Relaxed structures from a DFT study of a neutral Y atom on Ga's site in clean GaN(10-10)

They can include metastable forms and reference structures, such as a clean host or a free molecule. Learned potentials proposed many of the starting structures, and made any amorphous part.

A slab (Ga79H16N80Y), relaxed in r2SCAN+rVV10 with the first 48 atoms held:
176
Lattice="12.7076 0 0 0 10.3482 0 0 0 25" pbc="T T F"
H 0 4.658 6
H 3.177 4.658 6
H 6.354 4.658 6
H 9.531 4.658 6
H 0 9.832 6
H 3.177 9.832 6
H 6.354 9.832 6
H 9.531 9.832 6
H 0 2.281 6.529
H 3.177 2.281 6.529
H 6.354 2.281 6.529
H 9.531 2.281 6.529
H 0 7.455 6.529
H 3.177 7.455 6.529
H 6.354 7.455 6.529
H 9.531 7.455 6.529
Ga 0 0 7.483
Ga 3.177 0 7.483
Ga 6.354 0 7.483
Ga 9.531 0 7.483
N 0 1.949 7.483
N 3.177 1.949 7.483
N 6.354 1.949 7.483
N 9.531 1.949 7.483
Ga 0 5.174 7.483
Ga 3.177 5.174 7.483
Ga 6.354 5.174 7.483
Ga 9.531 5.174 7.483
N 0 7.123 7.483
N 3.177 7.123 7.483
N 6.354 7.123 7.483
N 9.531 7.123 7.483
Ga 1.589 2.587 8.4
Ga 4.765 2.587 8.4
Ga 7.942 2.587 8.4
Ga 11.119 2.587 8.4
N 1.589 4.536 8.4
N 4.765 4.536 8.4
N 7.942 4.536 8.4
N 11.119 4.536 8.4
Ga 1.589 7.761 8.4
Ga 4.765 7.761 8.4
Ga 7.942 7.761 8.4
Ga 11.119 7.761 8.4
N 1.589 9.71 8.4
N 4.765 9.71 8.4
N 7.942 9.71 8.4
N 11.119 9.71 8.4
N 1.59 1.931 10.217
N 4.765 1.931 10.217
N 7.941 1.931 10.217
N 11.119 1.931 10.217
Ga 1.589 5.148 10.23
Ga 4.765 5.148 10.23
Ga 7.942 5.148 10.23
Ga 11.119 5.147 10.231
N 1.589 7.105 10.217
N 4.765 7.105 10.217
N 7.942 7.105 10.217
N 11.119 7.105 10.218
Ga 1.589 10.322 10.229
Ga 4.765 10.322 10.229
Ga 7.942 10.322 10.229
Ga 11.119 10.322 10.229
Ga 0.002 2.572 11.144
Ga 3.178 2.571 11.146
Ga 6.352 2.571 11.146
Ga 9.529 2.572 11.144
Ga 0 7.745 11.145
Ga 3.177 7.745 11.145
Ga 6.354 7.745 11.145
Ga 9.53 7.745 11.145
N 0.001 4.519 11.158
N 3.177 4.519 11.158
N 6.354 4.519 11.158
N 9.53 4.519 11.158
N 0 9.692 11.156
N 3.177 9.692 11.156
N 6.354 9.692 11.156
N 9.531 9.692 11.156
N 0.004 1.93 12.976
N 3.18 1.93 12.979
N 6.351 1.93 12.979
N 9.527 1.93 12.976
Ga 0.002 5.152 12.992
Ga 3.178 5.151 12.992
Ga 6.353 5.151 12.992
Ga 9.528 5.152 12.992
N 0.001 7.103 12.98
N 3.177 7.103 12.979
N 6.353 7.103 12.979
N 9.529 7.103 12.98
Ga 0 10.327 12.988
Ga 3.177 10.328 12.988
Ga 6.354 10.328 12.988
Ga 9.53 10.327 12.988
Ga 1.594 2.573 13.893
Ga 4.765 2.571 13.901
Ga 7.937 2.573 13.893
Ga 11.119 2.573 13.879
N 1.59 4.52 13.91
N 4.765 4.517 13.908
N 7.94 4.52 13.91
N 11.119 4.519 13.905
Ga 1.59 7.746 13.891
Ga 4.765 7.747 13.889
Ga 7.941 7.746 13.891
Ga 11.119 7.746 13.887
N 1.589 9.692 13.903
N 4.765 9.693 13.903
N 7.942 9.692 13.903
N 11.119 9.692 13.903
N 1.6 1.934 15.73
N 4.765 1.927 15.743
N 7.931 1.934 15.73
N 11.119 1.924 15.716
N 1.589 7.097 15.735
N 4.765 7.097 15.729
N 7.941 7.097 15.735
N 11.119 7.101 15.731
Ga 1.588 10.328 15.747
Ga 4.765 10.324 15.747
Ga 7.943 10.328 15.747
Ga 1.594 5.139 15.763
Ga 4.765 5.14 15.758
Ga 7.936 5.139 15.763
Ga 11.119 5.143 15.755
Ga 11.119 10.318 15.752
Ga 0 2.583 16.588
Ga 9.531 2.583 16.588
Ga 3.18 7.747 16.609
Ga 6.351 7.747 16.609
Ga 0.001 7.763 16.602
Ga 9.529 7.763 16.602
N 3.178 9.686 16.644
N 6.353 9.686 16.644
Ga 3.196 2.593 16.652
Ga 6.335 2.593 16.652
N 0 4.522 16.661
N 3.183 4.533 16.674
N 6.348 4.533 16.674
N 9.531 4.522 16.661
N 0.002 9.7 16.658
N 9.529 9.7 16.658
N 3.114 1.901 18.487
N 6.417 1.901 18.487
N 9.558 1.904 18.483
N 12.68 1.904 18.483
N 0 7.083 18.497
N 3.198 7.097 18.52
N 6.332 7.097 18.52
N 9.531 7.083 18.497
Ga 3.133 10.317 18.53
Ga 6.397 10.317 18.53
Ga 0.002 5.143 18.586
Ga 3.225 5.116 18.607
Ga 6.306 5.116 18.607
Ga 9.529 5.143 18.586
Ga 9.535 10.309 18.588
Ga 12.704 10.309 18.587
Ga 1.549 2.739 19.085
Ga 7.982 2.739 19.085
Ga 11.119 2.742 19.124
Ga 1.591 7.892 19.132
Ga 7.94 7.892 19.132
Ga 11.119 7.9 19.133
Ga 4.765 7.973 19.152
N 1.596 4.526 19.39
N 4.765 4.459 19.441
N 7.935 4.526 19.39
N 11.119 4.53 19.396
N 1.584 9.684 19.399
N 7.947 9.684 19.399
N 11.119 9.689 19.397
N 4.765 9.797 19.405
Y 4.765 2.409 19.867

A slab (Ga79H16N80Y), relaxed in r2SCAN+rVV10 with the first 48 atoms held:
176
Lattice="12.7076 0 0 0 10.3482 0 0 0 25" pbc="T T F"
H 0 4.658 6
H 3.177 4.658 6
H 6.354 4.658 6
H 9.531 4.658 6
H 0 9.832 6
H 3.177 9.832 6
H 6.354 9.832 6
H 9.531 9.832 6
H 0 2.281 6.529
H 3.177 2.281 6.529
H 6.354 2.281 6.529
H 9.531 2.281 6.529
H 0 7.455 6.529
H 3.177 7.455 6.529
H 6.354 7.455 6.529
H 9.531 7.455 6.529
Ga 0 0 7.483
Ga 3.177 0 7.483
Ga 6.354 0 7.483
Ga 9.531 0 7.483
N 0 1.949 7.483
N 3.177 1.949 7.483
N 6.354 1.949 7.483
N 9.531 1.949 7.483
Ga 0 5.174 7.483
Ga 3.177 5.174 7.483
Ga 6.354 5.174 7.483
Ga 9.531 5.174 7.483
N 0 7.123 7.483
N 3.177 7.123 7.483
N 6.354 7.123 7.483
N 9.531 7.123 7.483
Ga 1.589 2.587 8.4
Ga 4.765 2.587 8.4
Ga 7.942 2.587 8.4
Ga 11.119 2.587 8.4
N 1.589 4.536 8.4
N 4.765 4.536 8.4
N 7.942 4.536 8.4
N 11.119 4.536 8.4
Ga 1.589 7.761 8.4
Ga 4.765 7.761 8.4
Ga 7.942 7.761 8.4
Ga 11.119 7.761 8.4
N 1.589 9.71 8.4
N 4.765 9.71 8.4
N 7.942 9.71 8.4
N 11.119 9.71 8.4
N 1.589 1.931 10.218
N 4.765 1.931 10.218
N 7.942 1.931 10.219
N 11.119 1.931 10.219
Ga 1.589 5.148 10.229
Ga 4.765 5.148 10.229
Ga 7.942 5.147 10.229
Ga 11.119 5.147 10.229
N 1.589 7.105 10.217
N 4.765 7.105 10.217
N 7.942 7.105 10.216
N 11.119 7.105 10.216
Ga 1.589 10.322 10.23
Ga 4.765 10.322 10.23
Ga 7.944 10.322 10.23
Ga 11.118 10.322 10.23
Ga 0.001 2.572 11.146
Ga 3.177 2.571 11.148
Ga 6.353 2.572 11.146
Ga 9.531 2.57 11.148
Ga 0 7.745 11.143
Ga 3.177 7.746 11.146
Ga 6.353 7.745 11.143
Ga 9.531 7.746 11.143
N 0 4.518 11.155
N 3.177 4.519 11.158
N 6.354 4.518 11.155
N 9.531 4.517 11.156
N 3.177 9.693 11.158
N 6.355 9.693 11.154
N 9.531 9.693 11.162
N 12.706 9.693 11.154
N 0.002 1.93 12.982
N 3.177 1.93 12.983
N 6.352 1.93 12.982
N 9.531 1.928 12.985
Ga 0 5.152 12.987
Ga 3.177 5.154 12.99
Ga 6.354 5.152 12.987
Ga 9.531 5.151 12.987
N 0.001 7.103 12.976
N 3.177 7.106 12.981
N 6.353 7.103 12.976
N 9.531 7.103 12.974
Ga 3.177 10.326 12.992
Ga 6.356 10.327 12.985
Ga 9.531 10.325 12.998
Ga 12.705 10.327 12.985
Ga 1.59 2.573 13.896
Ga 4.764 2.572 13.896
Ga 7.94 2.571 13.895
Ga 11.122 2.571 13.894
N 1.588 4.518 13.904
N 4.766 4.518 13.904
N 7.942 4.516 13.901
N 11.119 4.516 13.901
Ga 1.587 7.75 13.891
Ga 4.767 7.75 13.891
Ga 7.942 7.746 13.885
Ga 11.119 7.746 13.885
N 1.581 9.696 13.899
N 4.773 9.696 13.899
N 7.938 9.693 13.91
N 11.124 9.693 13.91
N 1.599 1.931 15.744
N 4.755 1.931 15.744
N 7.938 1.922 15.74
N 11.123 1.922 15.74
Ga 7.941 5.142 15.748
Ga 11.12 5.142 15.748
Ga 1.58 5.152 15.748
Ga 4.774 5.152 15.748
N 1.581 7.101 15.732
N 4.773 7.101 15.732
N 7.941 7.099 15.721
N 11.12 7.099 15.721
Ga 1.59 10.317 15.749
Ga 4.763 10.317 15.749
Ga 7.933 10.314 15.763
Ga 11.128 10.314 15.763
Ga 0.006 2.569 16.62
Ga 3.177 2.629 16.622
Ga 6.348 2.569 16.62
Ga 9.531 2.589 16.604
Ga 3.177 7.755 16.604
Ga 6.358 7.771 16.604
Ga 9.531 7.75 16.599
Ga 12.703 7.771 16.604
N 3.177 9.669 16.6
N 9.531 9.688 16.643
N 6.356 4.507 16.651
N 9.531 4.523 16.65
N 12.706 4.507 16.651
N 3.177 4.565 16.654
N 0.011 9.71 16.694
N 6.343 9.71 16.694
N 0.032 1.902 18.542
N 6.322 1.902 18.542
N 9.531 1.902 18.489
N 3.177 2.133 18.549
N 6.41 7.066 18.458
N 9.531 7.066 18.491
N 12.651 7.066 18.458
N 3.177 7.15 18.531
Ga 6.396 5.147 18.558
Ga 9.531 5.123 18.583
Ga 12.666 5.147 18.558
Ga 3.177 5.19 18.573
Ga 9.531 10.311 18.556
Ga 6.385 10.28 18.665
Ga 12.676 10.28 18.665
Y 3.177 10.285 18.81
Ga 7.943 2.705 19.143
Ga 11.119 2.705 19.143
Ga 7.963 7.904 19.138
Ga 11.098 7.905 19.138
Ga 1.558 2.859 19.17
Ga 4.796 2.86 19.17
Ga 1.509 7.79 19.226
Ga 4.845 7.789 19.226
N 7.95 4.495 19.387
N 11.111 4.495 19.387
N 1.566 4.651 19.41
N 4.788 4.651 19.41
N 7.993 9.69 19.403
N 11.068 9.69 19.403
N 1.373 9.531 19.672
N 4.981 9.53 19.672

A slab (Ga79H16N80Y), relaxed in r2SCAN+rVV10 with the first 48 atoms held:
176
Lattice="12.7076 0 0 0 10.3482 0 0 0 25" pbc="T T F"
H 0 4.658 6
H 3.177 4.658 6
H 6.354 4.658 6
H 9.531 4.658 6
H 0 9.832 6
H 3.177 9.832 6
H 6.354 9.832 6
H 9.531 9.832 6
H 0 2.281 6.529
H 3.177 2.281 6.529
H 6.354 2.281 6.529
H 9.531 2.281 6.529
H 0 7.455 6.529
H 3.177 7.455 6.529
H 6.354 7.455 6.529
H 9.531 7.455 6.529
Ga 0 0 7.483
Ga 3.177 0 7.483
Ga 6.354 0 7.483
Ga 9.531 0 7.483
N 0 1.949 7.483
N 3.177 1.949 7.483
N 6.354 1.949 7.483
N 9.531 1.949 7.483
Ga 0 5.174 7.483
Ga 3.177 5.174 7.483
Ga 6.354 5.174 7.483
Ga 9.531 5.174 7.483
N 0 7.123 7.483
N 3.177 7.123 7.483
N 6.354 7.123 7.483
N 9.531 7.123 7.483
Ga 1.589 2.587 8.4
Ga 4.765 2.587 8.4
Ga 7.942 2.587 8.4
Ga 11.119 2.587 8.4
N 1.589 4.536 8.4
N 4.765 4.536 8.4
N 7.942 4.536 8.4
N 11.119 4.536 8.4
Ga 1.589 7.761 8.4
Ga 4.765 7.761 8.4
Ga 7.942 7.761 8.4
Ga 11.119 7.761 8.4
N 1.589 9.71 8.4
N 4.765 9.71 8.4
N 7.942 9.71 8.4
N 11.119 9.71 8.4
N 1.588 1.931 10.216
N 4.766 1.931 10.216
N 7.948 1.929 10.212
N 11.113 1.929 10.212
Ga 1.589 5.148 10.23
Ga 4.765 5.148 10.23
Ga 7.944 5.149 10.23
Ga 11.118 5.149 10.23
N 1.589 7.105 10.219
N 4.765 7.105 10.219
N 7.943 7.105 10.218
N 11.118 7.105 10.218
Ga 1.588 10.321 10.231
Ga 4.766 10.321 10.231
Ga 7.943 10.321 10.231
Ga 11.118 10.321 10.231
Ga 3.177 2.57 11.146
Ga 6.362 2.573 11.131
Ga 9.531 2.569 11.149
Ga 12.7 2.573 11.131
Ga 0 7.744 11.146
Ga 3.177 7.746 11.148
Ga 6.354 7.744 11.146
Ga 9.531 7.745 11.148
N -0.001 4.52 11.156
N 3.177 4.517 11.159
N 6.355 4.52 11.156
N 9.531 4.517 11.16
N -0.001 9.69 11.159
N 3.177 9.694 11.162
N 6.355 9.69 11.159
N 9.531 9.692 11.164
N 3.177 1.936 12.986
N 6.373 1.93 12.951
N 9.531 1.927 12.984
N 12.688 1.93 12.951
Ga 3.177 5.148 12.993
Ga 9.531 5.149 12.994
Ga 6.357 5.151 12.991
Ga 12.705 5.151 12.991
N 3.177 7.098 12.981
N 6.357 7.102 12.982
N 9.531 7.102 12.983
N 12.705 7.102 12.982
Ga 3.177 10.331 12.996
Ga 6.356 10.329 12.99
Ga 9.531 10.325 12.999
Ga 12.706 10.329 12.99
Ga 1.56 2.575 13.87
Ga 4.794 2.575 13.87
Ga 7.943 2.566 13.898
Ga 11.119 2.566 13.898
N 1.586 4.526 13.913
N 4.768 4.526 13.913
N 7.943 4.514 13.911
N 11.119 4.514 13.911
Ga 1.589 7.743 13.889
Ga 4.765 7.743 13.889
Ga 7.942 7.747 13.895
Ga 11.119 7.747 13.895
N 1.589 9.682 13.902
N 4.765 9.682 13.902
N 7.94 9.694 13.919
N 11.122 9.694 13.919
N 1.43 1.871 15.649
N 4.924 1.871 15.649
N 7.965 1.923 15.749
N 11.096 1.923 15.749
N 1.591 7.144 15.746
N 4.762 7.144 15.746
N 7.945 7.095 15.735
N 11.116 7.095 15.735
Ga 7.945 5.141 15.758
Ga 11.117 5.141 15.758
Ga 1.594 5.176 15.762
Ga 4.76 5.176 15.762
Ga 1.546 10.289 15.75
Ga 4.808 10.289 15.75
Ga 7.946 10.316 15.772
Ga 11.115 10.316 15.772
Ga 6.388 2.588 16.625
Ga 9.531 2.59 16.624
Ga 12.673 2.588 16.625
Ga 3.177 7.819 16.642
Ga 6.366 7.756 16.622
Ga 9.531 7.751 16.616
Ga 12.695 7.756 16.622
N 0.002 4.526 16.663
N 6.352 4.526 16.663
N 9.531 4.524 16.67
N 3.177 4.627 16.676
N 6.37 9.686 16.696
N 9.531 9.686 16.673
N 12.691 9.686 16.696
N 3.177 9.812 16.737
Y 3.177 2.416 16.816
N 9.531 1.89 18.516
N 3.177 7.09 18.525
N 6.373 7.058 18.505
N 9.531 7.069 18.514
N 12.689 7.058 18.505
N 0.032 1.903 18.555
N 6.322 1.903 18.555
Ga 3.177 5.145 18.597
Ga 6.365 5.118 18.582
Ga 9.531 5.123 18.599
Ga 12.696 5.118 18.582
Ga 0.004 10.295 18.625
Ga 6.35 10.295 18.625
Ga 9.531 10.294 18.598
Ga 3.177 10.27 18.855
N 3.177 1.835 19.071
Ga 7.944 2.703 19.156
Ga 11.118 2.703 19.156
Ga 1.566 7.844 19.169
Ga 4.788 7.844 19.169
Ga 7.947 7.891 19.153
Ga 11.114 7.891 19.153
Ga 1.555 2.723 19.394
Ga 4.799 2.722 19.394
N 1.579 4.533 19.402
N 4.775 4.533 19.402
N 7.944 4.495 19.397
N 11.117 4.495 19.397
N 7.948 9.681 19.411
N 11.114 9.681 19.411
N 1.544 9.621 19.48
N 4.809 9.621 19.48

A slab (Ga79H16N80Y), relaxed in r2SCAN+rVV10 with the first 48 atoms held:
176
Lattice="12.7076 0 0 0 10.3482 0 0 0 25" pbc="T T F"
H 0 4.658 6
H 3.177 4.658 6
H 6.354 4.658 6
H 9.531 4.658 6
H 0 9.832 6
H 3.177 9.832 6
H 6.354 9.832 6
H 9.531 9.832 6
H 0 2.281 6.529
H 3.177 2.281 6.529
H 6.354 2.281 6.529
H 9.531 2.281 6.529
H 0 7.455 6.529
H 3.177 7.455 6.529
H 6.354 7.455 6.529
H 9.531 7.455 6.529
Ga 0 0 7.483
Ga 3.177 0 7.483
Ga 6.354 0 7.483
Ga 9.531 0 7.483
N 0 1.949 7.483
N 3.177 1.949 7.483
N 6.354 1.949 7.483
N 9.531 1.949 7.483
Ga 0 5.174 7.483
Ga 3.177 5.174 7.483
Ga 6.354 5.174 7.483
Ga 9.531 5.174 7.483
N 0 7.123 7.483
N 3.177 7.123 7.483
N 6.354 7.123 7.483
N 9.531 7.123 7.483
Ga 1.589 2.587 8.4
Ga 4.765 2.587 8.4
Ga 7.942 2.587 8.4
Ga 11.119 2.587 8.4
N 1.589 4.536 8.4
N 4.765 4.536 8.4
N 7.942 4.536 8.4
N 11.119 4.536 8.4
Ga 1.589 7.761 8.4
Ga 4.765 7.761 8.4
Ga 7.942 7.761 8.4
Ga 11.119 7.761 8.4
N 1.589 9.71 8.4
N 4.765 9.71 8.4
N 7.942 9.71 8.4
N 11.119 9.71 8.4
N 1.585 1.934 10.219
N 4.765 1.931 10.22
N 7.946 1.934 10.219
N 11.119 1.931 10.22
Ga 1.586 5.147 10.231
Ga 4.765 5.149 10.232
Ga 7.945 5.147 10.231
Ga 11.119 5.148 10.232
N 1.584 7.103 10.217
N 4.765 7.107 10.221
N 7.947 7.103 10.217
N 11.119 7.105 10.219
Ga 1.575 10.326 10.221
Ga 4.765 10.32 10.227
Ga 7.956 10.326 10.221
Ga 11.119 10.321 10.233
Ga 3.176 2.572 11.147
Ga 6.355 2.572 11.147
Ga 3.171 7.748 11.143
Ga 6.36 7.748 11.143
N 3.158 9.694 11.125
N 6.373 9.694 11.125
Ga 9.532 2.572 11.152
Ga 12.706 2.572 11.152
N -0.001 4.519 11.164
N 3.176 4.517 11.158
N 6.355 4.517 11.158
N 9.532 4.519 11.164
Ga 9.532 7.744 11.15
Ga 12.706 7.744 11.15
N 9.533 9.692 11.165
N 12.705 9.692 11.165
Ga 3.162 10.325 12.949
Ga 6.368 10.325 12.949
N 3.181 1.935 12.987
N 6.35 1.935 12.987
N 9.532 1.928 12.987
N 12.706 1.928 12.987
Ga 3.164 5.155 12.99
Ga 6.367 5.155 12.99
Ga 9.532 5.152 12.998
Ga 12.706 5.152 12.998
N 3.157 7.096 12.976
N 6.374 7.096 12.976
N 9.533 7.105 12.986
N 12.705 7.105 12.986
Ga 9.534 10.325 13
Ga 12.704 10.325 13
N 4.765 9.631 13.725
Ga 1.587 2.566 13.903
Ga 4.765 2.625 13.891
Ga 7.944 2.566 13.903
Ga 11.119 2.573 13.903
N 1.585 4.511 13.916
N 7.946 4.511 13.916
N 11.119 4.519 13.918
N 4.765 4.571 13.909
Ga 4.765 7.716 13.856
Ga 11.119 7.744 13.906
Ga 1.584 7.751 13.903
Ga 7.947 7.751 13.903
N 1.591 9.701 13.926
N 7.94 9.701 13.926
N 11.119 9.692 13.925
N 11.119 1.928 15.745
N 1.56 7.086 15.736
N 7.971 7.086 15.736
N 11.119 7.095 15.749
N 1.59 1.93 15.754
N 7.94 1.93 15.754
N 4.765 2.123 15.756
Ga 1.568 5.144 15.763
Ga 7.963 5.144 15.763
Ga 11.119 5.14 15.772
Ga 4.765 5.171 15.776
N 4.765 7.173 15.766
Ga 1.527 10.312 15.795
Y 4.765 10.265 15.831
Ga 8.004 10.312 15.795
Ga 11.119 10.321 15.779
Ga 9.535 2.584 16.632
Ga 12.703 2.584 16.632
Ga 3.156 2.655 16.639
Ga 6.375 2.655 16.639
Ga 9.54 7.762 16.634
Ga 12.698 7.762 16.634
N 9.536 4.518 16.682
N 12.703 4.518 16.682
N 3.162 4.586 16.693
N 6.369 4.586 16.693
Ga 3.116 7.708 16.675
Ga 6.415 7.708 16.675
N 9.569 9.696 16.705
N 12.669 9.696 16.705
N 2.956 9.606 16.827
N 6.575 9.606 16.827
N 3.167 1.904 18.526
N 6.364 1.904 18.526
N 9.534 1.9 18.528
N 12.704 1.9 18.528
N 0.005 7.085 18.528
N 9.526 7.085 18.528
Ga 0.001 5.138 18.61
Ga 3.171 5.138 18.643
Ga 6.36 5.138 18.643
Ga 9.53 5.138 18.61
N 3.164 7.075 18.579
N 6.367 7.075 18.579
Ga 9.537 10.302 18.646
Ga 12.701 10.302 18.646
Ga 3.113 10.304 18.687
Ga 6.418 10.304 18.687
Ga 1.579 2.723 19.172
Ga 4.765 2.708 19.161
Ga 7.952 2.723 19.172
Ga 11.119 2.727 19.164
Ga 1.576 7.916 19.204
Ga 4.765 7.904 19.165
Ga 7.955 7.916 19.204
Ga 11.119 7.894 19.171
N 1.579 4.512 19.424
N 4.765 4.498 19.41
N 7.951 4.512 19.424
N 11.119 4.52 19.407
N 4.765 9.702 19.378
N 11.119 9.681 19.446
N 1.547 9.699 19.544
N 7.984 9.699 19.544

A slab (Ga79H16N80Y), relaxed in r2SCAN+rVV10 with the first 48 atoms held:
176
Lattice="12.7076 0 0 0 10.3482 0 0 0 25" pbc="T T F"
H 0 4.658 6
H 3.177 4.658 6
H 6.354 4.658 6
H 9.531 4.658 6
H 0 9.832 6
H 3.177 9.832 6
H 6.354 9.832 6
H 9.531 9.832 6
H 0 2.281 6.529
H 3.177 2.281 6.529
H 6.354 2.281 6.529
H 9.531 2.281 6.529
H 0 7.455 6.529
H 3.177 7.455 6.529
H 6.354 7.455 6.529
H 9.531 7.455 6.529
Ga 0 0 7.483
Ga 3.177 0 7.483
Ga 6.354 0 7.483
Ga 9.531 0 7.483
N 0 1.949 7.483
N 3.177 1.949 7.483
N 6.354 1.949 7.483
N 9.531 1.949 7.483
Ga 0 5.174 7.483
Ga 3.177 5.174 7.483
Ga 6.354 5.174 7.483
Ga 9.531 5.174 7.483
N 0 7.123 7.483
N 3.177 7.123 7.483
N 6.354 7.123 7.483
N 9.531 7.123 7.483
Ga 1.589 2.587 8.4
Ga 4.765 2.587 8.4
Ga 7.942 2.587 8.4
Ga 11.119 2.587 8.4
N 1.589 4.536 8.4
N 4.765 4.536 8.4
N 7.942 4.536 8.4
N 11.119 4.536 8.4
Ga 1.589 7.761 8.4
Ga 4.765 7.761 8.4
Ga 7.942 7.761 8.4
Ga 11.119 7.761 8.4
N 1.589 9.71 8.4
N 4.765 9.71 8.4
N 7.942 9.71 8.4
N 11.119 9.71 8.4
N 1.592 1.941 10.228
N 4.762 1.941 10.228
N 7.943 1.93 10.222
N 11.118 1.93 10.222
Ga 1.574 5.149 10.23
Ga 4.78 5.149 10.23
Ga 7.944 5.148 10.235
Ga 11.118 5.148 10.235
N 1.568 7.095 10.216
N 4.786 7.095 10.216
N 7.944 7.107 10.222
N 11.118 7.107 10.222
Ga 1.575 10.325 10.206
Ga 4.779 10.325 10.206
Ga 7.944 10.32 10.235
Ga 11.117 10.32 10.235
N 3.177 9.623 10.977
Ga 3.177 2.631 11.148
Ga 3.177 7.708 11.111
Ga 6.357 2.566 11.16
Ga 9.531 2.572 11.155
Ga 12.705 2.566 11.16
N 6.359 4.512 11.17
N 9.531 4.519 11.169
N 12.703 4.512 11.17
N 3.177 4.575 11.163
Ga 6.359 7.749 11.159
Ga 9.531 7.742 11.158
Ga 12.703 7.749 11.159
N 0 9.701 11.184
N 6.354 9.702 11.184
N 9.531 9.692 11.171
N -0.001 1.934 13.003
N 6.354 1.934 13.003
N 9.531 1.933 12.992
N 3.177 2.125 13.003
Ga 9.531 5.148 13.007
Ga 3.177 5.179 13.015
Ga 6.373 5.152 13.002
Ga 12.688 5.152 13.002
N 6.381 7.091 12.987
N 9.531 7.098 12.994
N 12.68 7.091 12.987
N 3.177 7.174 13.011
Y 3.177 10.271 13.05
Ga 6.417 10.322 13.035
Ga 9.531 10.331 13.006
Ga 12.644 10.322 13.035
Ga 1.57 2.631 13.928
Ga 4.784 2.631 13.928
Ga 7.948 2.571 13.92
Ga 11.113 2.571 13.919
N 7.949 4.515 13.934
N 11.113 4.515 13.934
N 1.574 4.573 13.941
N 4.78 4.573 13.941
Ga 7.954 7.747 13.919
Ga 11.108 7.747 13.919
N 7.987 9.691 13.949
N 11.075 9.691 13.949
Ga 1.53 7.702 13.956
Ga 4.824 7.702 13.956
N 1.374 9.61 14.069
N 4.98 9.611 14.069
N 1.582 1.928 15.764
N 4.772 1.928 15.764
N 7.945 1.922 15.764
N 11.116 1.922 15.764
Ga 1.583 5.142 15.808
Ga 4.771 5.142 15.808
Ga 7.944 5.142 15.785
Ga 11.117 5.142 15.785
N 1.581 7.088 15.801
N 4.772 7.088 15.801
N 7.943 7.1 15.765
N 11.118 7.1 15.765
Ga 7.953 10.311 15.803
Ga 11.108 10.311 15.803
Ga 1.536 10.311 15.852
Ga 4.818 10.311 15.852
Ga 3.177 2.577 16.643
Ga 9.531 2.584 16.646
Ga 6.362 2.583 16.651
Ga 12.7 2.583 16.651
N 3.177 4.513 16.694
N 6.362 4.518 16.7
N 9.531 4.522 16.694
N 12.699 4.518 16.7
Ga 3.177 7.763 16.65
Ga 6.365 7.762 16.663
Ga 9.531 7.758 16.65
Ga 12.696 7.762 16.663
N 3.177 9.705 16.694
N 9.531 9.694 16.722
N 6.392 9.697 16.761
N 12.67 9.697 16.761
N 3.177 1.903 18.541
N 9.531 1.903 18.544
N 3.177 7.081 18.545
N 9.531 7.081 18.544
N 6.358 1.905 18.551
N 12.704 1.905 18.551
Ga 3.177 5.134 18.623
Ga 6.358 5.134 18.63
Ga 9.531 5.136 18.624
Ga 12.703 5.134 18.63
N 6.361 7.079 18.556
N 12.701 7.079 18.556
Ga 3.177 10.307 18.639
Ga 6.37 10.307 18.671
Ga 9.531 10.304 18.653
Ga 12.692 10.308 18.671
Ga 1.588 2.725 19.176
Ga 4.766 2.725 19.176
Ga 7.946 2.727 19.183
Ga 11.116 2.727 19.183
Ga 1.587 7.896 19.184
Ga 4.767 7.896 19.184
Ga 7.947 7.899 19.198
Ga 11.115 7.899 19.198
N 1.588 4.517 19.422
N 4.766 4.517 19.422
N 7.946 4.518 19.431
N 11.116 4.518 19.431
N 1.589 9.687 19.439
N 4.765 9.687 19.439
N 7.952 9.687 19.479
N 11.109 9.687 19.479
